Relaxed structures: P-3m1 HfTe2(0001) on Im-3m Mo(111)

4 cells of HfTe2(0001) on 3 of Mo(111), with [2-1-10] along [1-21]; the film is strained by −2.7% and −2.7% in the plane and +2.1% along its normal. The learned potential PET-MAD placed the film on the substrate, for up to three pairs of terminations. DFT then relaxed up to 6 Å on each side of the interface, with the rest of the substrate held and the rest of the film rigid, and the same atoms of each slab alone.

The interface (8 Hf, 39 Mo and 16 Te atoms), relaxed in r2SCAN+rVV10:
63
Lattice="0 7.713 0 -6.6797 -3.8565 0 0 0 38.4" pbc="T T F"
Mo -4.448 -0.006 7.692
Mo -6.674 3.851 7.692
Mo -2.221 3.851 7.692
Mo -6.676 1.283 8.411
Mo -2.222 1.283 8.411
Mo -4.449 5.139 8.411
Mo -6.676 -1.289 9.136
Mo -4.45 2.567 9.136
Mo -2.223 6.424 9.136
Mo -4.45 -0.003 10.13
Mo -6.677 3.853 10.13
Mo -2.224 3.853 10.13
Mo -6.678 1.284 11.026
Mo -2.224 1.284 11.026
Mo -4.451 5.141 11.026
Mo -6.678 -1.287 11.918
Mo -4.452 2.57 11.918
Mo -2.225 6.426 11.918
Mo -4.453 0 12.873
Mo 0 0 12.873
Mo -2.227 3.857 12.873
Mo -2.218 1.29 13.784
Mo -4.454 5.132 13.784
Mo -0.009 5.148 13.783
Mo -4.454 2.578 14.672
Mo -0.007 2.567 14.674
Mo -2.221 6.423 14.674
Mo -4.453 0 15.494
Mo -0.002 -0.001 15.607
Mo -2.225 3.856 15.609
Mo -2.221 1.293 16.486
Mo -4.45 5.13 16.486
Mo -0.009 5.144 16.484
Mo -4.438 2.57 17.341
Mo -0.002 2.58 17.34
Mo -2.235 6.415 17.342
Mo -4.453 0 17.95
Mo -6.678 3.854 18.165
Mo -2.226 3.852 18.263
Te -1.052 1.907 20.114
Te -4.493 3.793 20.113
Te -1.132 5.832 20.117
Te -4.451 -0.024 20.546
Hf -2.226 3.84 21.969
Hf -5.612 -2.048 22.13
Hf -2.122 0.002 22.13
Hf -5.622 1.998 22.127
Te -3.327 1.953 23.813
Te -0.038 3.83 23.807
Te -3.311 5.741 23.808
Te 0 7.691 23.991
Te -4.447 -0.006 27.105
Te -1.107 1.922 27.105
Te -4.447 3.85 27.105
Te -1.107 5.778 27.105
Hf -5.56 -1.944 28.902
Hf -2.22 -0.016 28.902
Hf -5.56 1.913 28.902
Hf -2.22 3.841 28.902
Te -6.673 -0.008 30.699
Te -3.334 1.921 30.699
Te -6.673 3.849 30.699
Te -3.334 5.777 30.699

The strained slab of P-3m1 HfTe2(0001) alone (8 Hf and 16 Te atoms), relaxed in r2SCAN+rVV10:
24
Lattice="0 7.713 0 -6.6797 -3.8565 0 0 0 24" pbc="T T F"
Te -4.456 -0.018 6.747
Te -1.118 1.91 6.747
Te -4.457 3.839 6.746
Te -1.118 5.768 6.747
Hf -5.565 -1.947 8.545
Hf -2.226 -0.023 8.546
Hf -5.566 1.91 8.545
Hf -2.226 3.832 8.545
Te -3.342 1.91 10.343
Te -0.003 3.838 10.343
Te -3.343 5.767 10.342
Te -0.004 7.695 10.342
Te -4.45 -0.018 13.66
Te -1.11 1.91 13.66
Te -4.45 3.838 13.66
Te -1.11 5.767 13.66
Hf -5.562 -1.956 15.456
Hf -2.223 -0.027 15.456
Hf -5.562 1.901 15.456
Hf -2.223 3.829 15.456
Te -6.676 -0.019 17.253
Te -3.336 1.909 17.253
Te -6.676 3.837 17.253
Te -3.336 5.766 17.253
